Relaxed structures: amorphous SiO2/HfO2 with an oxide layer of 75% Dy and 25% Te

Each slab has the added oxide between SiO2 below and HfO2 above. Learned potentials melted, quenched and relaxed it. DFT then relaxed only its middle, for up to 12 steps.

A slab (Dy6Hf24O109Si24Te2), relaxed in r2SCAN:
165
Lattice="10.5 0 0 0 10.5 0 0 0 29" pbc="T T F"
O 7.251 0.693 5.089
O 0.292 7.362 5.12
O 4.544 0.043 5.173
O 1.915 9.595 5.245
O 9.718 9.804 5.205
O 3.735 7.748 5.314
O 0.119 4.393 5.538
O 5.562 2.706 5.563
Si 5.759 1.071 5.726
Si 0.486 8.895 5.689
Si 3.477 9.357 5.695
Si 8.717 0.44 5.821
O 9.642 1.796 5.819
O 4.323 5.068 5.819
Si 0.344 5.976 6.016
Si 3.5 6.407 6.276
Si 5.507 4.121 6.435
Si 10.071 3.192 6.532
O 1.92 6.02 6.494
O 6.832 5.11 6.566
O 9.479 6.137 6.946
O 5.866 0.78 7.322
O 8.721 3.647 7.297
O 0.529 8.757 7.324
O 3.595 9.379 7.323
O 8.28 10.356 7.293
Si 8.234 5.179 7.434
O 0.654 3.058 7.748
O 4.152 6.838 7.703
O 6.113 8.684 7.709
O 5.189 3.599 7.943
Si 6.819 10.139 7.976
Si 4.563 8.34 8.127
O 0.574 0.648 8.32
Si 0.458 9.596 8.696
Si 0.469 2.058 9.04
O 7.995 5.56 8.983
Si 4.788 4.137 9.397
O 9.667 9.052 9.501
O 7.012 10.364 9.532
O 3.189 4.381 9.596
O 4.458 8.567 9.706
O 1.65 9.425 9.802
O 5.391 5.557 9.901
O 9.687 1.996 10.042
O 1.741 2.313 9.961
O 5.333 3.002 10.452
Si 8.385 5.557 10.565
Si 2.266 3.635 10.692
O 9.505 6.731 10.788
O 8.535 4.01 11.015
Si 9.541 8.35 10.955
Si 7.151 10.269 11.119
Si 4.556 8.702 11.31
Si 8.887 2.45 11.394
O 1.148 4.511 11.433
Si 1.674 9.608 11.432
Si 5.661 5.938 11.46
O 7.244 6.155 11.54
O 7.61 1.293 11.582
O 8.229 9.114 11.572
O 5.678 9.842 11.685
O 3.225 3.08 11.897
O 4.99 7.293 11.948
O 0.368 8.634 11.906
O 3.099 8.991 11.908
Si 4.864 3.181 12.006
O 1.585 0.538 12.103
O 5.233 4.706 12.425
O 9.386 2.379 12.903
O 5.136 2.065 13.092
Si 1.234 4.914 13.06
O 2.183 6.154 13.329
Dy 2.751 1.545 13.588
O 10.269 5.418 13.605
O 1.481 3.506 13.919
Dy 7.224 1.79 14.056
O 7.559 3.95 14.219
Dy 0.699 7.5 14.261
O 7.148 10.118 14.523
O 3.652 10.248 14.617
O 0.501 9.699 14.743
Dy 9.872 3.502 14.83
Te 7.517 5.732 14.802
Hf 5.385 10.139 15.543
O 8.936 1.639 15.657
Dy 9.037 9.826 15.711
O 5.848 1.638 15.764
O 9.457 7.677 15.791
O 2.328 1.7 15.91
O 6.037 5.79 15.906
O 8.903 5.19 16.016
O 1.948 7.654 16.043
Dy 2.071 9.924 16.172
O 5.537 8.423 16.43
Te 2.283 3.37 16.75
O 0.247 3.056 17.105
O 0.099 0.12 17.418
O 4.397 0.271 17.416
O 4.204 3.28 17.412
O 7.491 0.391 17.598
O 0.564 5.604 17.611
Hf 9.268 6.73 17.555
Hf 9.191 1.777 17.741
O 7.515 2.978 17.675
Hf 5.84 6.975 17.721
Hf 5.755 1.932 17.753
O 3.942 6.119 17.824
Hf 2.05 6.979 17.883
O 7.481 5.787 17.962
O 7.957 8.236 18.078
O 2.508 8.912 18.334
O 0.213 7.946 18.603
O 2.19 3.369 18.739
O 5.521 8.557 19.143
Hf 0.402 4.38 19.24
Hf 4.08 4.551 19.198
Hf 7.321 9.704 19.197
Hf 0.58 9.801 19.2
Hf 4.036 9.94 19.203
Hf 7.503 4.311 19.254
O 9.336 3.099 19.372
O 5.694 3.288 19.399
O 9.227 0.267 19.623
O 5.747 0.623 19.642
O 2.228 0.446 19.736
O 2.201 5.745 19.72
O 9.31 5.683 19.668
O 5.699 5.779 19.703
O 0.487 4.559 21.342
O 3.986 4.557 21.34
O 7.484 4.559 21.343
O 0.488 9.81 21.339
O 3.985 9.806 21.341
O 7.484 9.809 21.338
O 0.487 1.836 21.535
O 3.986 1.833 21.536
O 7.485 1.835 21.534
O 0.485 7.084 21.534
O 3.986 7.081 21.535
O 7.485 7.084 21.535
Hf 2.235 0.719 21.826
Hf 5.735 0.718 21.826
Hf 9.236 0.721 21.822
Hf 2.234 5.968 21.824
Hf 5.734 5.968 21.826
Hf 9.235 5.97 21.826
Hf 0.487 3.304 22.926
Hf 3.986 3.303 22.924
Hf 7.486 3.304 22.926
Hf 0.487 8.554 22.922
Hf 3.986 8.552 22.924
Hf 7.486 8.555 22.922
O 2.236 4.595 23.297
O 5.733 4.595 23.298
O 9.235 4.598 23.299
O 2.235 7.404 23.349
O 2.235 9.845 23.298
O 5.736 9.845 23.297
O 9.235 9.847 23.292
O 2.236 2.154 23.353
O 5.736 2.154 23.352
O 9.236 2.156 23.35
O 5.736 7.404 23.351
O 9.236 7.407 23.35

A slab (Dy6Hf24O109Si24Te2), relaxed in r2SCAN:
165
Lattice="10.5 0 0 0 10.5 0 0 0 29" pbc="T T F"
O 6.674 5.241 5.044
O 9.338 4.465 5.185
O 5.724 2.921 5.288
O 8.583 6.984 5.274
O 5.652 0.36 5.418
O 3.814 4.537 5.499
O 0.122 8.522 5.516
O 7.84 9.416 5.512
O 0.932 2.723 5.561
Si 5.435 4.437 5.743
Si 8.158 5.497 5.674
O 5.369 8.294 5.664
O 1.144 0.239 5.759
O 3.397 1.702 5.851
O 3.029 6.829 5.88
Si 9.041 8.372 5.93
Si 5.002 1.686 6.034
Si 0.051 3.935 6.138
Si 6.322 9.556 6.078
Si 1.845 1.586 6.261
O 1.177 5.092 6.361
O 2.973 9.179 6.405
Si 1.333 9.261 6.362
Si 2.759 5.348 6.462
Si 4.019 7.942 6.496
O 5.596 4.886 7.305
O 8.157 5.403 7.301
O 9.838 3.473 7.533
O 5.412 1.902 7.579
O 8.956 8.503 7.552
O 6.14 9.698 7.696
O 1.737 1.59 7.881
O 4.577 7.365 7.933
O 0.969 8.95 7.919
O 3.217 5.222 8.044
Si 8.679 4.283 8.351
Si 4.744 5.787 8.358
O 9.903 0.354 8.614
Si 9.995 9.21 8.564
O 7.448 3.324 8.81
Si 6.171 2.311 8.95
Si 0.729 1.189 9.095
Si 5.797 9.947 9.244
O 4.185 9.825 9.436
O 6.492 0.88 9.64
O 9.327 5.103 9.571
O 5.154 5.631 9.886
O 1.622 0.216 9.978
O 5.181 3.055 9.978
O 0.227 2.356 10.104
O 10.11 8.603 10.063
O 6.56 8.889 10.215
Si 2.998 10.071 10.533
Si 5.233 4.368 10.929
Si 9.858 5.483 11.031
O 2.277 8.638 11.03
O 0.627 6.489 11.132
Si 0.711 8.154 11.211
O 3.548 0.69 11.531
Si 0.014 2.503 11.719
O 6.704 4.501 11.677
O 10.096 4.086 11.833
Si 6.37 8.62 11.8
O 8.714 6.281 11.874
O 4.125 4.194 12.044
O 6.24 7.023 12.006
O 4.94 9.231 12.249
O 9.503 1.446 12.415
Si 7.23 5.823 12.42
O 1.361 2.239 12.608
O 0.21 8.662 12.675
O 7.538 9.189 12.764
Dy 3.558 2.306 12.889
Dy 0.75 0.227 13.634
Si 4.529 10.094 13.576
O 5.434 0.934 13.703
Dy 7.793 0.786 13.771
O 2.984 10.458 13.931
O 7.454 5.903 13.995
Dy 8.951 7.85 14.067
Te 3.566 7.312 14.18
Te 0.715 4.691 14.275
O 2.664 5.557 14.29
O 4.926 8.988 14.742
O 9.405 10.046 14.792
O 7.187 2.661 14.865
O 9.924 3.261 14.882
O 10.089 6.021 14.936
O 4.073 2.823 15.079
O 4.801 6.316 15.215
O 2.364 8.025 15.403
Dy 7.926 4.488 15.63
O 1.212 1.022 15.672
O 6.952 0.286 15.862
O 1.645 4.092 15.906
Hf 3.785 4.619 15.85
O 7.783 8.165 15.89
Hf 5.704 1.922 15.984
Hf 0.353 2.616 16.599
O 5.803 4.186 16.608
Hf 6.055 8.979 16.584
Dy 2.455 9.85 16.616
Hf 8.906 9.761 16.892
O 4.412 0.14 16.98
O 9.335 3.935 17.256
O 10.297 8.484 17.365
O 4.713 7.805 17.533
O 9.873 0.978 17.576
O 3.537 4.471 17.819
O 5.734 2.086 18.069
O 7.328 9.502 18.074
O 2.18 8.662 18.534
O 2.29 0.835 18.57
O 1.086 3.267 18.582
Hf 5.49 4.075 18.689
Hf 4.272 0.866 18.937
O 7.323 4.653 18.922
Hf 0.445 7.822 19.133
Hf 9.19 4.305 19.164
Hf 3.782 7.686 19.21
Hf 0.4 0.973 19.323
O 1.997 6.319 19.351
Hf 2.448 4.403 19.519
O 9.833 6.128 19.694
O 4.051 2.814 19.787
O 4.497 5.799 19.767
O 4.444 9.567 19.779
O 10.192 9.637 19.777
O 9.589 2.457 19.876
O 0.665 0.831 21.428
O 5.914 0.823 21.424
O 0.659 4.34 21.425
O 5.908 4.326 21.419
O 0.667 7.845 21.435
O 5.915 7.821 21.426
O 3.384 0.83 21.62
O 8.634 0.83 21.624
O 3.379 4.329 21.611
O 8.631 4.335 21.618
O 3.385 7.832 21.623
O 8.637 7.834 21.63
Hf 4.495 2.58 21.9
Hf 9.744 2.585 21.905
Hf 4.499 6.079 21.902
Hf 9.749 6.084 21.914
Hf 4.5 9.58 21.907
Hf 9.753 9.584 21.919
Hf 1.911 0.833 23.013
Hf 7.16 0.828 23.011
Hf 1.911 4.333 23.008
Hf 7.157 4.329 23.007
Hf 1.917 7.834 23.018
Hf 7.162 7.827 23.015
O 0.611 2.592 23.379
O 3.054 2.584 23.43
O 5.86 2.579 23.377
O 8.302 2.581 23.43
O 0.618 6.088 23.388
O 3.061 6.079 23.429
O 5.864 6.072 23.38
O 8.307 6.077 23.439
O 0.617 9.592 23.399
O 3.06 9.585 23.435
O 5.865 9.576 23.384
O 8.306 9.581 23.441

A slab (Dy6Hf24O109Si24Te2), relaxed in r2SCAN:
165
Lattice="10.5 0 0 0 10.5 0 0 0 29" pbc="T T F"
O 9.456 5.36 5.132
O 4.896 7.964 5.128
O 6.75 5.894 5.153
O 4.37 0.25 5.428
O 0.571 7.324 5.428
O 1.628 4.806 5.514
O 2.514 9.02 5.529
O 4.18 5.397 5.586
Si 5.356 6.507 5.747
O 6.089 2.103 5.895
O 3.513 2.834 5.873
Si 0.357 5.767 5.867
Si 4.083 9.208 5.852
O 0.042 10.028 5.882
Si 8.049 5.33 5.958
Si 1.043 8.726 6.088
Si 4.574 1.642 6.246
Si 3.06 4.377 6.187
O 7.927 3.803 6.467
O 8.487 1.21 6.664
Si 7.349 2.369 6.875
Si 9.803 0.37 7.086
O 8.207 6.273 7.279
O 5.62 6.753 7.329
O 4.476 9.098 7.433
O 0.142 5.611 7.488
O 1.114 8.47 7.681
O 0.369 1.413 7.791
O 2.906 4.525 7.81
O 4.504 1.344 7.851
O 9.441 9.755 8.215
Si 4.758 7.742 8.267
O 6.78 2.412 8.411
Si 9.351 6.058 8.393
O 3.315 7.041 8.433
Si 0.017 8.71 8.838
Si 3.448 5.503 8.99
Si 5.448 1.649 9.089
O 9.69 7.383 9.193
Si 0.452 1.736 9.392
O 5.015 5.201 9.387
O 8.889 4.978 9.504
O 5.702 8.172 9.487
O 0.344 3.331 9.573
O 5.824 0.273 9.809
O 9.59 1.161 10.079
O 1.906 1.346 10.059
O 4.446 2.421 10.153
O 0.672 9.171 10.258
O 2.653 5.502 10.358
Si 6.334 9.341 10.393
Si 9.9 4.222 10.515
O 7.994 9.465 10.498
Si 3.072 2.031 11.006
Te 6.069 4.753 10.963
Si 8.663 0.375 11.18
O 0.383 5.218 11.32
O 6.554 6.365 11.516
O 2.34 3.308 11.716
O 9.078 3.447 11.666
Si 1.954 4.901 11.668
O 7.467 1.109 11.917
Si 0.293 9.066 11.868
O 5.921 9.052 11.916
O 3.547 1.059 12.217
O 4.776 4.493 12.205
O 9.932 7.745 12.186
O 9.789 10.325 12.228
Dy 7.777 7.625 12.679
O 1.521 9.158 12.905
Dy 5.71 0.464 13.027
O 8.65 5.603 13.133
O 2.228 5.661 13.054
Si 9.124 4.067 13.189
O 0.111 4.138 13.816
Dy 2.282 0.369 13.946
Dy 0.182 6.435 13.905
O 8.25 3.127 14.148
Dy 4.117 5.067 14.228
O 5.875 2.213 14.398
O 6.781 9.282 14.38
O 6.214 4.83 14.722
O 8.869 7.724 14.732
O 4.206 10.371 14.825
Si 6.885 3.431 14.919
O 4.062 7.122 15.004
O 0.916 1.309 15.326
O 3.34 3.146 15.298
Si 7.948 8.807 15.484
Hf 5.008 8.64 15.632
Dy 1.013 3.593 15.747
O 0.424 5.896 16.098
O 8.863 9.989 16.053
Hf 4.844 2.211 16.282
O 6.833 3.007 16.521
O 6.854 8.062 16.505
O 9.647 2.81 16.693
Hf 10.063 0.904 16.815
O 4.255 8.637 17.495
O 4.434 0.751 17.708
O 4.283 3.33 17.805
O 1.619 3.397 17.828
Hf 10.078 6.726 17.763
O 8.35 5.451 17.859
O 4.932 6.098 18.015
O 1.202 0.657 18.059
O 0.827 8.321 18.081
O 8.44 1.041 18.235
Hf 8.269 3.188 18.322
Te 3.209 7.009 18.28
Hf 6.929 6.851 18.396
Hf 2.865 1.945 18.53
O 8.657 8.066 18.535
O 6.552 3.341 19.259
O 6.335 8.599 19.283
O 0.228 5.925 19.395
Hf 4.768 9.838 19.364
O 9.857 3.261 19.523
Hf 4.911 4.386 19.511
Hf 1.271 9.664 19.459
Hf 8.072 9.925 19.453
Hf 1.081 4.156 19.607
O 3.132 8.362 19.663
O 3.042 5.697 19.793
O 2.974 0.395 19.937
O 6.371 0.469 19.974
O 6.362 5.861 20.018
O 9.984 10.364 19.996
O 2.979 3.123 20.055
O 1.22 4.535 21.616
O 4.727 4.535 21.618
O 8.221 4.532 21.619
O 1.22 9.784 21.616
O 4.73 9.784 21.617
O 8.221 9.783 21.62
O 1.219 1.808 21.808
O 4.722 1.81 21.81
O 8.219 1.808 21.816
O 1.222 7.059 21.808
O 4.724 7.059 21.811
O 8.222 7.058 21.814
Hf 2.972 0.695 22.099
Hf 6.471 0.692 22.105
Hf 9.969 0.693 22.102
Hf 2.972 5.945 22.099
Hf 6.473 5.942 22.103
Hf 9.971 5.944 22.101
Hf 1.221 3.279 23.198
Hf 4.722 3.279 23.2
Hf 8.22 3.278 23.203
Hf 1.223 8.529 23.198
Hf 4.725 8.529 23.2
Hf 8.223 8.528 23.203
O 2.969 2.131 23.623
O 6.468 2.128 23.63
O 9.972 2.131 23.627
O 2.97 4.571 23.569
O 6.471 4.569 23.577
O 9.97 4.571 23.574
O 2.972 7.381 23.625
O 6.473 7.378 23.629
O 9.975 7.38 23.626
O 2.973 9.821 23.568
O 6.472 9.819 23.578
O 9.972 9.821 23.575

A slab (Dy6Hf24O109Si24Te2), relaxed in r2SCAN:
165
Lattice="10.5 0 0 0 10.5 0 0 0 29" pbc="T T F"
O 3.771 7.743 5.03
O 9.585 5.311 5.133
O 9.933 0.17 5.308
O 9.465 2.635 5.256
O 1.26 6.575 5.307
O 5.697 9.625 5.311
O 1.648 9.165 5.408
O 7.476 1.032 5.671
Si 2.315 7.725 5.726
O 9.752 8.157 5.686
O 6.062 6.858 5.801
Si 5.131 8.196 5.817
Si 10.224 6.617 5.872
Si 9.016 1.282 6.024
O 4.958 1.707 6.007
Si 0.182 9.459 6.024
Si 6.038 0.501 6.133
Si 9.757 3.975 6.062
O 5.662 4.224 6.375
O 0.708 3.971 6.779
Si 4.71 3.021 6.945
O 3.136 3.356 6.973
Si 5.891 5.716 6.975
O 8.655 4.036 7.25
O 2.402 7.455 7.336
O 9.818 6.382 7.443
O 4.741 8.423 7.388
O 9.345 1.273 7.645
O 0.458 9.829 7.6
O 6.136 0.165 7.693
Si 1.774 3.389 7.844
O 4.539 5.926 7.867
O 7.151 5.95 7.964
Si 8.667 5.42 8.084
Si 3.788 7.325 8.143
O 1.317 1.88 8.275
Si 0.189 0.711 8.434
O 5.104 2.772 8.489
O 1.864 4.371 9.098
Si 6.613 0.277 9.196
O 7.643 1.488 9.728
O 9.03 5.231 9.682
O 3.722 7.803 9.669
O 7.645 9.619 9.736
O 10.157 0.392 9.934
Si 4.708 2.095 9.901
O 5.274 0.588 10.042
O 3.144 1.896 10.335
O 1.521 6.762 10.287
Si 8.584 0.331 10.402
Si 1.808 5.201 10.472
Si 2.574 7.941 10.844
O 1.791 9.331 10.927
O 5.255 3.154 10.98
O 3.245 4.959 11.194
Si 9.407 5.1 11.264
O 0.554 4.684 11.392
Si 2.754 1.688 11.896
O 8.698 0.199 11.983
Si 4.294 4.003 11.957
O 9.188 6.549 12.049
O 1.197 1.614 12.143
O 8.833 3.914 12.162
O 3.124 7.463 12.271
Dy 0.418 10.071 12.388
O 3.622 0.489 12.656
O 3.289 2.983 12.759
O 5.314 4.576 12.998
O 6.84 6.624 13.342
Dy 10.461 3.195 13.413
Si 8.422 6.972 13.438
O 8.544 8.573 13.851
O 1.235 8.833 13.944
Dy 8.131 0.333 14.098
O 10.049 1.191 14.147
Si 5.871 5.575 14.118
Dy 2.302 6.716 14.068
O 5.818 10.172 14.258
Te 4.419 0.908 14.361
O 1.151 4.823 14.507
O 4.558 6.366 14.616
O 8.987 6.2 14.747
O 7.174 2.04 15.209
O 6.659 4.66 15.206
O 3.364 10.173 15.255
O 9.262 3.742 15.415
Dy 4.922 8.353 15.458
Si 7.68 3.497 15.713
O 0.363 7.335 15.873
Hf 1.465 9.216 15.881
O 2.892 7.727 15.959
Hf 0.026 5.375 16.07
Dy 8.818 8.034 16.091
O 6.686 7.454 16.22
O 9.855 9.976 16.163
O 1.498 0.629 16.939
Te 10.049 1.188 17.068
O 7.551 3.445 17.387
O 1.57 5.627 17.459
O 4.649 0.712 17.663
O 7.99 0.685 17.684
O 1.246 3.04 17.722
O 4.575 3.196 17.826
O 4.678 8.546 17.767
O 1.405 8.553 17.849
O 4.648 6.033 17.857
O 9.585 5.253 18.038
Hf 6.299 1.835 18.105
Hf 2.927 1.947 18.092
Hf 2.881 7.077 18.088
O 8.122 8.309 18.121
Hf 6.308 7.288 18.192
O 10.145 0.484 18.866
Hf 1.131 4.437 19.145
Hf 8.21 4.339 19.203
Hf 4.635 4.603 19.288
O 6.666 5.653 19.31
Hf 8.212 9.823 19.336
Hf 4.617 9.864 19.335
Hf 1.16 9.668 19.425
O 2.802 0.483 19.458
O 6.362 0.471 19.585
O 2.837 5.667 19.584
O 6.445 3.131 19.729
O 2.873 3.186 19.747
O 9.903 3.39 19.842
O 2.972 8.43 19.813
O 6.292 8.508 19.838
O 9.928 8.702 19.922
O 1.153 4.421 21.459
O 4.659 4.421 21.453
O 8.157 4.422 21.456
O 1.158 9.672 21.469
O 4.66 9.673 21.469
O 8.162 9.675 21.47
O 1.158 1.895 21.656
O 4.658 1.893 21.656
O 8.158 1.894 21.663
O 1.16 7.146 21.657
O 4.659 7.147 21.652
O 8.159 7.149 21.658
Hf 2.908 3.011 21.939
Hf 6.408 3.009 21.941
Hf 9.907 3.012 21.945
Hf 6.409 8.264 21.949
Hf 2.91 8.264 21.95
Hf 9.909 8.265 21.951
Hf 1.158 5.675 23.043
Hf 4.658 5.674 23.038
Hf 8.156 5.673 23.041
Hf 1.158 0.428 23.052
Hf 4.657 0.428 23.053
Hf 8.158 0.426 23.056
O 2.909 4.382 23.408
O 6.407 4.38 23.41
O 9.905 4.382 23.416
O 2.908 9.634 23.423
O 6.41 9.632 23.425
O 9.911 9.634 23.426
O 2.908 1.578 23.474
O 6.405 1.575 23.477
O 9.909 1.577 23.477
O 2.91 6.822 23.471
O 6.406 6.821 23.47
O 9.908 6.822 23.471

A slab (Dy6Hf24O109Si24Te2), relaxed in r2SCAN:
165
Lattice="10.5 0 0 0 10.5 0 0 0 29" pbc="T T F"
O 0.125 0.099 5.03
O 0.422 7.996 5.088
O 2.744 9.601 5.237
O 8.546 9.056 5.334
O 8.246 1.367 5.454
Si 1.164 9.407 5.496
O 7.656 3.997 5.639
O 8.871 6.288 5.597
Si 9.131 0.048 5.737
Si 9.46 7.758 5.817
O 4.395 0.877 6.187
O 6.388 6.367 6.174
O 4.925 8.612 6.252
Si 7.792 2.586 6.444
Si 7.702 5.45 6.373
Si 3.871 9.848 6.422
O 3.899 6.18 6.894
Si 5.206 7.167 6.935
O 3.931 3.467 6.998
O 6.352 2.299 7.098
O 1.158 9.436 7.107
Si 4.771 2.083 7.23
O 9.299 10.493 7.366
O 9.624 7.905 7.453
O 8.867 2.793 7.655
Si 3.706 4.853 7.83
Si 10.282 9.322 7.914
O 7.91 5.144 7.979
O 3.472 9.816 8.009
O 2.251 5.004 8.529
O 5.641 7.363 8.5
O 4.45 1.598 8.743
Si 8.786 3.986 8.766
O 10.351 4.248 9.063
O 4.759 4.998 9.07
Si 3.56 0.29 9.3
O 10.394 9.454 9.519
Si 1.119 5.032 9.645
Si 5.272 6.394 9.742
O 2.198 0.889 9.876
O 8 3.453 10.048
O 0.609 6.481 10.171
O 4.473 10.043 10.382
O 6.527 6.024 10.723
O 7.99 9.922 10.698
O 4.184 7.052 10.78
Si 9.526 9.563 10.88
Dy 6.19 0.545 11.009
O 1.745 4.34 11.029
O 9.078 5.25 11.298
Si 10.097 6.484 11.474
O 9.626 8.054 11.614
Dy 2.115 1.866 11.726
Si 8.206 3.779 11.651
O 4.284 2.054 11.781
O 10.171 0.256 11.902
O 6.801 2.592 11.885
Si 6.183 5.564 12.242
O 9.313 2.747 12.295
O 4.991 4.473 12.255
Si 4.048 7.146 12.408
Si 5.339 2.924 12.588
Si 1.795 5.032 12.567
O 0.509 6.011 12.757
O 7.399 4.706 12.91
O 3.021 6.007 12.876
Si 9.452 1.28 13.005
O 5.561 6.829 13.035
O 5.497 10.373 13.015
O 2.625 0.396 13.133
O 3.595 8.519 13.059
O 1.796 3.645 13.403
Si 3.941 10.058 13.38
O 8.121 0.57 13.592
O 8.609 6.806 13.922
Te 8.16 8.715 13.865
O 5.549 2.665 14.19
O 10.437 1.611 14.274
O 9.844 9.017 14.587
O 9.493 4.305 14.941
Dy 6.34 0.613 15.079
O 4.174 10.377 15.06
Dy 7.11 3.89 15.236
Hf 0.879 3.429 15.266
Te 9.504 6.158 15.484
O 1.444 5.223 15.626
O 7.335 9.118 15.556
Dy 10.319 0.123 15.918
O 2.155 1.731 15.884
Si 2.914 0.291 15.985
O 7.704 2.038 15.979
O 1.863 9.576 15.986
O 7.703 5.815 16.063
O 0.613 3.3 17.352
O 6.206 0.34 17.535
O 6.147 3.886 17.46
O 8.834 0.189 17.646
O 3.471 0.378 17.561
Dy 2.157 5.675 17.669
O 0.816 7.501 17.654
O 3.438 7.494 17.747
O 3.308 3.709 17.784
O 6.182 7.357 17.801
O 8.692 7.382 17.803
O 0.923 0.341 17.896
O 8.578 3.891 17.88
Hf 7.392 2.131 18.008
Hf 7.355 9.043 18.006
Hf 7.357 5.651 18.146
Hf 2.041 8.981 18.109
Hf 2.078 2.099 18.155
Hf 4.821 0.344 19.248
Hf 4.705 3.876 19.222
O 0.591 5.47 19.21
Hf 10.01 3.796 19.27
Hf 4.739 7.334 19.266
Hf 10.052 7.297 19.284
Hf 10.005 0.293 19.365
O 5.879 2.122 19.39
O 5.881 5.531 19.507
O 5.919 9.164 19.477
O 0.676 2.139 19.633
O 0.649 9.049 19.634
O 3.39 1.993 19.73
O 8.621 1.987 19.675
O 3.415 5.609 19.691
O 8.585 9.127 19.711
O 3.386 9.191 19.7
O 8.622 5.647 19.771
O 4.52 0.339 21.391
O 9.773 0.34 21.403
O 4.521 3.846 21.396
O 9.772 3.842 21.404
O 4.52 7.338 21.393
O 9.773 7.337 21.403
O 1.994 0.339 21.589
O 7.245 0.34 21.593
O 1.991 3.842 21.584
O 7.246 3.841 21.593
O 1.99 7.336 21.59
O 7.245 7.34 21.596
Hf 3.11 2.091 21.871
Hf 8.363 2.09 21.884
Hf 3.111 5.59 21.876
Hf 8.363 5.592 21.887
Hf 3.108 9.088 21.873
Hf 8.361 9.09 21.885
Hf 0.528 0.338 22.984
Hf 5.771 0.339 22.978
Hf 0.529 3.839 22.985
Hf 5.774 3.84 22.981
Hf 0.526 7.337 22.988
Hf 5.77 7.339 22.982
O 4.478 2.091 23.345
O 4.477 9.091 23.346
O 1.675 2.092 23.401
O 6.919 2.09 23.405
O 9.732 2.09 23.358
O 1.675 5.585 23.407
O 4.476 5.598 23.355
O 6.918 5.588 23.409
O 9.73 5.595 23.364
O 1.676 9.086 23.406
O 6.919 9.09 23.409
O 9.733 9.091 23.357
